Relaxed crystal structures

MnCo2As (P4/nmm), relaxed in r2SCAN:
{"group": "P4/nmm", "origin": 1, "cell": {"a": 3.815, "c": 14.532}, "sites": [["Co", "2a", 0, 0, 0], ["Co", "4f", 0, 0, 0.3979], ["Co", "2c", 0, 0.5, 0.498], ["As", "2c", 0, 0.5, 0.0966], ["As", "2c", 0, 0.5, 0.7056], ["Mn", "2c", 0, 0.5, 0.8768], ["Mn", "2c", 0, 0.5, 0.2721]]}
